Relaxed structures: amorphous La44Zr35Al21 oxide

A learned potential made each cell by melting and quenching, and DFT then relaxed it at 0 K.

A cell of the glass, with its volume free (Al8La16O62Zr13), relaxed in r2SCAN+rVV10:
99
Lattice="11.2117 0 0 0 11.2117 0 0 0 11.2117" pbc="T T T"
O 7.357 8.789 0.009
O 6.211 1.82 0.322
La 3.215 8.233 0.298
O 3.772 1.311 0.42
Al 7.917 1.198 0.472
Al 5.249 0.219 0.562
O 2.483 3.784 0.573
O 0.691 1.191 0.679
O 9.787 8.465 0.742
O 0.17 5.415 0.821
O 9.421 0.08 0.854
O 6.923 11.05 1.386
O 8.588 2.443 1.595
O 1.507 9.516 1.643
Zr 8.438 9.6 1.617
O 4.403 10.179 1.551
La 4.559 3.171 1.867
O 2.274 6.65 1.964
La 2.476 0.237 2.128
Zr 10.476 1.477 2.084
La 6.936 6.286 2.098
Zr 1.523 4.453 2.305
La 0.179 7.653 2.29
O 10.851 3.429 2.474
O 4.888 7.431 2.538
O 6.605 4.056 2.603
O 3.53 4.776 3.15
O 7.443 8.507 3.082
O 2.112 2.508 3.242
O 9.126 6.302 3.251
O 9.815 9.348 3.349
O 0.338 0.427 3.429
Zr 7.405 2.361 3.407
O 8.901 0.841 3.629
La 5.556 9.737 3.553
O 5.634 1.493 3.671
Zr 3.393 6.717 3.688
O 0.929 5.484 4.038
O 1.735 8.032 4.43
La 10.145 4.288 4.734
Zr 8.822 7.696 4.683
Zr 10.107 10.855 4.714
O 3.161 11.209 4.701
Zr 1.543 1.616 5.014
O 7.986 3.322 4.999
O 4.212 8.454 5.001
O 10.949 2.175 5.537
O 7.155 6.93 5.486
O 3.128 6.004 5.742
O 10.254 6.48 5.726
Zr 2.584 9.488 5.731
O 6.492 10.243 5.755
O 0.82 10.844 5.819
Zr 1.052 6.638 5.905
O 9.847 9.064 5.855
La 4.882 1.255 6.062
O 2.736 2.649 6.215
O 5.209 3.456 6.658
La 7.216 4.799 6.763
O 9.213 11.174 6.753
La 5.592 8.004 7.026
O 1.221 8.432 7.009
Zr 3.474 4.453 7.088
Al 7.477 10.752 7.122
O 1.203 5.045 7.242
O 9.603 4.184 7.291
O 3.811 9.726 7.416
Zr 10.976 9.911 7.443
O 6.9 1.145 7.582
O 4.923 5.784 7.91
La 9.548 1.902 8.06
Al 11.025 4.635 8.236
O 3.815 1.045 8.405
O 7.396 6.738 8.359
O 7.117 9.536 8.374
O 0.229 0.372 8.6
O 6.943 4.131 8.977
Al 3.785 10.607 8.967
O 3.37 3.685 9.076
O 10.149 9.258 9.056
La 5.721 2.254 9.314
O 11.173 3.264 9.363
O 10.716 5.873 9.457
Zr 6.102 5.845 9.676
La 1.919 1.833 9.84
La 9.001 7.535 9.821
O 5.214 7.863 9.794
Al 6.307 9.244 9.92
O 2.502 10.257 10.086
O 5.275 10.665 10.101
O 8.549 1.915 10.173
O 2.488 6.134 10.155
Al 3.306 4.69 10.526
Al 0.815 6.268 10.599
La 0.176 10.151 10.844
O 0.871 7.936 10.966
O 4.944 4.893 11.141
O 7.795 5.779 11.124
La 9.495 4.062 11.176

A cell of the glass, with its volume free (Al8La16O62Zr13), relaxed in r2SCAN+rVV10:
99
Lattice="11.2373 0 0 0 11.2373 0 0 0 11.2373" pbc="T T T"
O 3.658 7.175 0.464
O 2.368 4.75 0.798
O 8.798 5.856 0.868
Al 9.879 7.227 1.005
O 6.21 7.836 1.14
O 7.948 3.192 1.227
O 5.476 4.967 1.181
O 0.26 6.61 1.237
Zr 3.856 3.59 1.299
Zr 4.295 8.928 1.28
O 3.03 1.72 1.413
O 10.879 10.058 1.539
O 2.954 10.426 1.574
O 5.547 2.243 1.94
La 10.345 4.079 1.866
La 7.701 9.732 1.979
Zr 1.183 0.378 2.109
O 5.544 10.369 2.174
O 0.382 2.175 2.343
Al 7.168 2.46 2.637
La 2.401 6.274 2.631
O 9.448 7.95 2.555
Zr 4.352 0.675 2.736
La 7.181 5.953 2.796
O 7.958 0.927 2.968
O 3.732 8.268 3.21
Al 10.57 9.343 3.195
O 3.341 3.914 3.279
O 0.657 4.999 3.561
O 2.566 0.73 3.756
O 0.598 8.115 3.757
O 0.291 10.758 3.798
O 9.205 5.238 3.898
O 7.083 3.623 3.952
O 6.819 8.184 4.043
O 9.021 9.892 4.072
O 5.231 5.904 4.158
La 1.486 2.886 4.426
Zr 10.686 6.524 4.368
O 5.218 1.146 4.495
Zr 8.698 0.576 4.833
Zr 4.873 7.707 4.859
O 10.205 2.162 5.018
La 4.934 3.628 5.04
La 2.01 9.744 4.999
O 9.517 7.635 5.624
O 3.138 7.094 5.746
Zr 7.875 8.724 5.73
O 4.353 9.771 5.808
O 7.206 10.614 5.801
La 8.64 3.829 5.94
O 2.703 4.232 6.136
O 0.381 6.065 6.093
O 7.618 1.789 6.21
Zr 5.346 0.179 6.346
O 1.347 1.205 6.347
Al 10.862 1.354 6.492
Al 2.094 5.854 6.479
O 9.879 11.155 6.46
O 6.241 7.665 6.565
O 4.188 1.869 6.932
O 5.621 4.645 7.043
O 1.413 8.958 6.993
Al 2.624 1.262 7.532
O 8.304 5.442 7.571
La 10.774 7.855 7.657
O 10.231 2.379 7.761
Zr 6.487 6.205 7.95
O 8.548 8.872 8.006
O 2.235 6.02 8.229
O 6.023 10.912 8.244
La 8.353 0.448 8.26
O 3.063 10.993 8.286
La 3.211 8.641 8.369
La 3.845 4.12 8.481
O 2.172 2.289 8.909
O 4.732 6.549 9.096
O 10.532 6.373 9.327
O 10.264 11.007 9.52
O 8.108 2.4 9.736
Al 8.251 8.552 9.738
La 11.213 2.032 9.825
La 8.901 4.899 9.846
O 7.273 7.092 9.779
O 6.42 4.66 9.891
O 1.26 8.588 9.874
Al 5.98 10.556 9.968
La 1.265 6.078 10.415
La 3.389 0.731 10.505
O 4.545 9.669 10.477
O 7.5 9.937 10.489
O 4.384 3.036 10.571
O 5.848 0.879 10.73
Zr 0 9.857 10.761
Zr 6.559 2.786 10.928
O 10.889 4 10.86
O 9.603 8.43 10.937
Zr 5.573 6.414 10.981
O 1.079 0.352 11.171

A cell of the glass, with its volume free (Al7La17O62Zr13), relaxed in r2SCAN+rVV10:
99
Lattice="11.1779 0 0 0 11.1779 0 0 0 11.1779" pbc="T T T"
O 6.78 5.379 0.159
Zr 2.858 10.875 0.336
La 8.27 0.069 0.486
O 3.386 3.452 0.72
O 1.506 7.06 0.673
O 8.269 8.795 0.73
O 9.708 1.856 0.83
O 6.32 2.531 0.879
La 8.466 3.988 0.893
O 1.542 1.087 0.99
Al 6.537 8.741 0.951
Zr 5.155 4.518 1.286
La 0.455 5.101 1.308
O 3.216 9.161 1.445
O 6.275 10.501 1.6
O 3.975 0.689 1.941
O 10.798 8.056 2.102
O 4.193 5.833 2.429
Zr 2.709 2.445 2.51
O 6.306 7.904 2.474
Zr 1.624 8.129 2.47
Zr 5.869 1.374 2.585
O 0.757 3.133 2.59
La 11.002 0.929 2.655
O 6.671 4.811 2.74
O 9.708 4.751 2.786
O 9.158 10.635 2.764
O 4.739 2.926 3.133
O 1.342 6.161 3.25
La 8.901 8.034 3.24
O 7.78 1.762 3.329
La 4.652 9.574 3.334
O 1.154 9.949 3.307
Al 3.03 5.856 3.822
Zr 5.816 6.482 3.868
O 3.118 7.756 3.912
O 2.063 1.221 4.006
O 2.642 4.089 4.049
La 8.148 4.04 4.416
O 5.76 0.379 4.545
Zr 8.327 0.099 4.612
La 0.395 4.523 4.765
O 7.512 6.305 4.874
O 7.985 9.384 4.884
O 10.505 0.312 5.05
O 4.348 5.717 5.128
O 5.543 8.116 5.107
Zr 1.58 10.743 5.083
O 10.106 6.928 5.236
O 3.52 10.249 5.397
La 4.379 3.385 5.603
O 10.029 2.919 5.743
O 6.641 3.381 5.989
Al 4.866 0.018 6.089
O 1.717 6.274 6.246
O 1.259 9.03 6.347
Al 10.784 1.453 6.397
La 3.61 7.844 6.427
O 8.131 0.596 6.588
O 1.317 0.898 6.724
La 7.413 7.95 6.675
Zr 11.117 7.511 6.757
O 2.054 3.451 6.917
O 4.126 1.36 6.981
O 5.597 10.037 7.144
O 9.781 9.197 7.32
O 11.018 5.148 7.476
Al 1.632 5.043 7.558
Al 2.584 1.912 7.821
La 8.093 2.773 7.759
O 10.234 1.201 8.051
O 5.48 7.286 8.19
Zr 8.766 10.706 8.29
O 8.115 6.086 8.495
La 1.037 10.146 8.512
O 3.292 8.941 8.595
O 6.278 3.888 8.873
O 2.544 5.624 8.903
O 11.033 7.387 8.89
O 7.418 9.348 8.92
Zr 5.358 9.405 9.036
O 3.474 2.971 9.051
Zr 9.924 5.528 9.171
O 1.987 0.893 9.25
O 7.497 1.022 9.362
Zr 6.222 5.762 9.445
O 9.398 3.637 9.668
La 5.312 1.949 9.9
O 9.96 10.598 10.029
Al 2.897 4.24 10.127
La 0.028 1.991 10.19
O 4.536 10.899 10.237
O 1.114 4.041 10.436
La 3.141 7.45 10.421
O 4.38 5.308 10.592
O 1.455 9.622 10.73
O 5.526 8.208 10.795
La 10.43 8.35 11.013
O 9.838 5.957 11.141

A cell of the glass, with its volume free (Al8La16O62Zr13), relaxed in r2SCAN+rVV10:
99
Lattice="11.131 0 0 0 11.131 0 0 0 11.131" pbc="T T T"
O 8.798 7.729 0.095
O 9.878 10.949 0.244
O 2.061 1.121 0.457
O 4.629 3.121 0.462
O 1.005 8.803 0.54
O 4.432 8.441 0.669
O 7.328 0.383 0.775
Zr 0.066 1.451 0.922
O 9.073 4.936 0.992
O 6.467 6.36 1.103
O 0.41 3.487 1.252
La 6.76 3.693 1.449
O 9.284 2.06 1.623
La 2.727 3.983 1.683
La 4.482 0.512 1.789
Al 5.039 7.198 1.755
O 3.431 6.356 1.963
Zr 8.731 10.618 2.095
La 8.68 6.955 2.243
O 7.499 9.1 2.352
Zr 0.994 9.387 2.413
O 0.117 0.18 2.562
Zr 9.973 3.882 2.644
O 6.009 1.925 2.777
O 10.18 8.891 2.831
O 2.726 10.338 3.109
O 3.019 2.073 3.219
O 4.927 4.461 3.282
O 10.467 5.717 3.427
O 8.061 4.25 3.471
O 5.31 7.358 3.505
O 1.583 7.791 3.567
O 8.194 0.018 3.919
O 5.265 10.761 4.022
O 10.931 2.987 4.136
Zr 3.323 6.757 4.092
O 2.333 4.897 4.386
Zr 6.698 1.288 4.522
Zr 3.854 3.299 4.518
La 1.041 1.048 4.634
O 8.251 7.152 4.558
La 6.959 9.077 4.626
Al 3.709 10.132 4.563
La 6.54 5.437 4.829
La 10.713 7.496 4.853
O 3.668 8.506 5.293
O 8.102 2.25 5.574
O 5.32 2.469 5.564
O 0.418 9.934 5.655
O 4.237 5.686 5.755
O 3.066 0.024 5.85
La 9.69 3.866 5.974
O 2.542 2.784 6.158
O 6.726 0.152 6.414
O 10.551 1.539 6.35
O 8.722 9.79 6.543
Zr 2.161 4.752 6.603
O 1.472 6.748 6.648
O 6.74 7.557 6.832
O 7.474 4.911 6.942
O 9.833 6.32 6.919
Al 10.412 9.87 6.988
Zr 8.617 0.942 7.081
La 2.364 9.332 7.235
La 4.647 1.161 7.411
Al 8.174 6.539 7.548
O 0.437 4.255 7.588
La 4.684 6.867 7.756
O 4.971 9.797 7.785
Al 0.149 6.731 7.869
O 0.023 8.532 7.867
Zr 6.976 9.508 7.961
O 8.772 2.731 8.113
La 0.687 1.803 8.248
O 3.312 4.986 8.169
O 10.238 11.047 8.29
O 5.761 3.111 8.488
Al 7.389 3.836 8.585
O 8.357 7.992 8.678
O 1.989 11.013 8.821
O 7.647 0.125 8.912
O 3.214 2.163 9.162
O 8.164 5.473 9.186
O 3.334 8.248 9.27
O 0.236 6.535 9.613
Zr 4.262 3.915 9.715
O 5.473 5.719 9.68
O 6.138 8.569 9.7
Al 2.878 0.689 10.102
La 10.288 8.99 10.064
O 10.515 2.092 10.197
Al 4.564 9.206 10.197
La 10.184 4.494 10.268
Zr 7.187 6.933 10.329
O 7.693 3.115 10.395
Zr 8.421 1.227 10.497
O 4.304 10.912 10.527
O 2.591 4.748 10.722
La 2.347 7.015 10.934

A cell of the glass, with its volume free (Al8La16O62Zr13), relaxed in r2SCAN+rVV10:
99
Lattice="11.3442 0 0 0 11.3442 0 0 0 11.3442" pbc="T T T"
La 9.889 11.18 0.091
O 5.603 4.911 0.526
O 7.534 11.238 0.603
O 3.435 6.4 0.675
O 0.753 6.488 0.699
Zr 3.879 10.293 0.771
O 2.989 3.39 1.125
O 3.556 0.743 1.42
O 9.831 1.842 1.37
O 5.807 2.373 1.385
La 1.192 1.744 1.515
Zr 9.626 3.89 1.539
O 2.454 8.986 1.525
Zr 5.164 6.964 1.571
O 5.452 9.164 1.599
La 10.476 7.829 1.723
O 9.359 5.897 1.944
Al 4.122 2.338 2.146
O 0.208 3.858 2.058
Al 6.149 4.164 2.082
La 1.948 5.316 2.36
La 7.654 1.285 2.581
O 7.851 3.712 2.64
O 6.361 5.93 2.746
O 9.271 10.693 2.843
O 4.785 3.768 3.192
Al 2.394 8.398 3.2
O 0.609 0.56 3.34
O 3.801 7.296 3.265
O 0.91 7.45 3.329
O 3.2 1.9 3.721
Al 10.345 0.261 3.922
O 9.377 8.005 3.912
La 7.508 9.43 4.028
La 8.29 5.897 4.117
O 6.303 0.191 4.151
O 9.328 1.671 4.362
O 2.302 9.39 4.613
O 2.297 4.749 4.695
Zr 3.809 3.388 5.012
O 6.751 7.528 5.166
La 2.035 0.205 5.263
O 10.76 10.704 5.396
O 10.808 5.918 5.513
La 11.281 8.362 5.464
La 4.361 7.069 5.605
Al 8.944 2.605 5.794
Al 1.147 5.426 5.816
O 8.178 4.227 5.873
O 5.033 4.873 5.87
Zr 6.133 0.447 6.135
O 5.191 2.41 6.305
O 7.432 10.22 6.265
O 1.993 6.878 6.404
O 2.558 2.348 6.493
O 7.691 1.701 6.644
O 4.164 11.266 6.599
O 10.341 2.539 6.832
Zr 6.452 3.957 7.205
O 0.942 4.496 7.249
O 9.627 8.76 7.34
O 4.826 8.543 7.43
La 9.569 11.326 7.359
La 7.246 8.024 7.466
La 10.011 5.147 7.669
O 0.726 0.578 7.804
Zr 3.92 1.782 7.986
Zr 0.818 2.635 7.968
O 6.359 5.773 8.037
O 1.475 9.045 8.029
Al 1.697 7.297 8.089
O 5.726 0.563 8.38
O 0.049 6.857 8.542
O 8.099 3.788 8.606
Zr 4.639 10.101 8.685
O 5.238 3.227 8.942
O 3.141 0.194 8.999
O 8.781 6.853 9.111
O 2.518 2.82 9.16
O 6.706 9.44 9.214
Zr 10.2 8.326 9.282
O 10.448 10.407 9.251
Zr 1.292 10.61 9.347
O 10.859 3.378 9.367
O 2.637 6.601 9.409
O 8.764 1.249 9.747
Al 9.219 2.919 9.674
La 7.247 5.535 10.235
O 3.166 9.381 10.319
La 6.492 1.459 10.418
La 3.588 4.479 10.406
O 0.397 8.815 10.705
O 5.278 10.768 10.735
O 0.876 0.272 11.081
O 8.692 3.826 11.107
Zr 2.052 7.681 11.072
O 8.958 8.882 11.187
Zr 6.926 9.377 11.195
O 6.387 7.427 11.333

A cell of the glass, with its volume free (Al8La16O62Zr13), relaxed in r2SCAN+rVV10:
99
Lattice="11.1385 0 0 0 11.1385 0 0 0 11.1385" pbc="T T T"
O 7.2 2.182 0.196
O 10.024 3.884 0.215
La 5.876 4.406 0.407
Zr 9.888 5.984 0.603
O 0.755 10.529 0.581
O 2.143 2.493 0.707
O 0.955 6.422 0.675
O 5.822 10.997 0.703
O 5.998 8.292 0.931
Zr 1.352 8.552 0.856
La 8.281 9.255 0.989
Zr 9.183 2.184 1.141
O 7.961 5.392 1.118
O 3.488 5.589 1.201
La 3.315 0.793 1.558
Al 6.317 1.383 1.635
O 3.287 9.489 1.578
O 5.003 2.565 1.698
La 1.322 4.125 2.142
O 8.992 0.071 2.15
O 9.098 7.456 2.171
O 10.714 2.328 2.421
O 5.81 5.378 2.647
O 7.679 2.18 2.665
O 10.467 5.418 2.73
Al 4.113 5.853 2.803
O 0.914 8.627 2.836
La 5.271 9.151 3.034
Zr 7.736 5.963 3.14
La 0.02 11.073 3.078
O 5.834 0.555 3.332
O 7.49 9.549 3.431
O 2.066 1.012 3.523
O 3.587 4.472 3.721
O 3.749 7.335 3.715
Zr 10.557 7.311 3.761
Zr 7.895 0.392 3.936
La 5.788 3.242 4.123
O 7.949 4.385 4.258
O 6.583 7.293 4.374
O 1.197 3.817 4.486
Zr 2.291 8.681 4.604
O 9.904 9.115 4.574
O 9.718 0.996 4.656
La 10.157 3.328 4.714
O 3.788 10.086 4.708
O 9.017 6.669 4.893
O 1.017 6.936 4.921
Al 2.773 3.932 5.161
Zr 7.999 8.548 5.288
O 1.118 10.209 5.33
Zr 2.244 0.845 5.575
O 6.872 1.801 5.705
O 3.657 2.449 5.676
O 7.915 10.55 5.789
O 5.814 4.74 6.012
La 4.839 6.828 6.136
La 5.467 11.003 6.23
O 0.644 1.557 6.369
O 2.802 8.06 6.429
O 2.956 5.061 6.485
O 6.178 8.832 6.566
La 10.207 10.908 6.655
O 9.104 3.337 6.767
La 7.981 5.437 6.884
Zr 1.266 6.268 6.888
Al 7.769 2.294 7.153
O 10.924 5.057 7.168
O 3.147 11.092 7.345
O 8.514 8.008 7.351
O 0.192 7.925 7.665
La 4.764 3.683 7.888
O 8.608 1.001 7.992
O 6.312 6.63 8.055
O 5.445 1.052 8.281
O 7.04 3.432 8.318
Al 6.823 8.329 8.275
La 2.131 9.106 8.411
O 2.337 6.686 8.587
Al 3.795 0.715 8.814
La 10.352 3.648 8.902
Zr 9.851 8.094 9.046
O 10.982 10.077 9.023
O 3.233 2.31 9.124
O 5.467 9.233 9.132
O 9.588 6.121 9.641
O 8.031 9.076 9.596
La 7.243 0.451 9.71
O 0.526 1.667 9.657
O 1.398 4.32 9.879
O 4.357 4.921 9.864
Al 1.886 2.651 10.143
O 3.426 10.851 10.188
Al 11.04 0.157 10.313
Zr 2.649 5.859 10.388
O 2.858 8.086 10.616
O 9.445 0.699 10.852
Zr 4.629 9.259 10.943
O 10.392 8.226 11.11
